Relaxed point defects in TiZr4HfMg2N8 (C2/m)

Each is one defect in a periodic cell, named by the atoms that it adds and removes. Nearby atoms may have rearranged, and its site needn't be the most stable one. Unless it was free, the lattice is the bulk crystal's, which may come from another functional.

One interstitial H atom (HHf4Mg8N32Ti4Zr16), relaxed in r2SCAN with the lattice free:
65
Lattice="-0.0151 -9.0168 0.0056 8.9756 0.0151 0.0083 -13.4174 22.5136 8.9424" pbc="T T T"
Mg 6.714 -6.751 0.012
N 4.473 -6.719 0.018
N 2.274 -4.506 0.017
Ti 4.484 -4.515 0.018
N 4.487 -2.285 0.016
Mg 2.229 -2.248 0.003
Mg 6.743 -2.245 0.02
Zr 4.485 0.017 0.013
N 6.769 0.012 0.024
N 2.245 -2.266 2.234
N -2.245 -2.245 2.239
Zr 0.004 -2.245 2.208
Zr 4.483 -2.248 2.243
Hf -2.245 -0.014 2.231
N -0.028 0.005 2.199
Zr 2.243 0.001 2.239
Zr 0.007 2.237 2.17
N 2.235 2.277 2.246
Zr 4.473 2.257 2.238
Zr -2.23 4.499 2.245
Hf 2.253 4.518 2.227
N 4.48 4.509 2.208
N 4.509 0.004 2.292
N -2.24 2.223 2.25
N 0.035 4.514 2.286
Mg -2.375 11.178 4.442
N 0.04 2.226 4.47
Zr -4.495 4.503 4.477
N -2.171 4.484 4.489
N 2.209 4.539 4.463
Ti 0.092 4.735 4.452
N 0.027 6.739 4.476
Mg -6.682 6.768 4.473
N -4.476 6.783 4.475
Mg -2.255 6.76 4.476
Zr 0.018 8.941 4.482
N -6.691 9.004 4.491
Ti -4.499 8.99 4.471
N -2.262 8.999 4.457
N -4.499 11.227 4.472
Mg -6.711 11.265 4.479
H -0.628 11.918 4.834
Hf -6.707 8.991 6.722
N -4.489 9.001 6.671
Zr -2.224 9.002 6.722
N -6.711 11.233 6.721
Zr -4.473 11.258 6.718
N -2.207 11.269 6.693
N -8.959 13.499 6.655
Zr -6.706 13.515 6.723
N -4.427 13.508 6.747
Hf -2.201 13.505 6.701
N -2.21 15.745 6.711
Zr -8.94 15.762 6.738
N -6.695 15.782 6.719
Zr -4.453 15.763 6.719
N -8.933 8.993 6.762
Zr -8.928 11.213 6.83
N -11.224 13.498 8.925
Ti -4.451 13.518 8.943
N -4.452 15.73 8.95
Mg -11.183 15.751 8.939
N -6.728 18.011 8.942
Zr -4.45 18.021 8.949
N -4.443 20.311 8.938
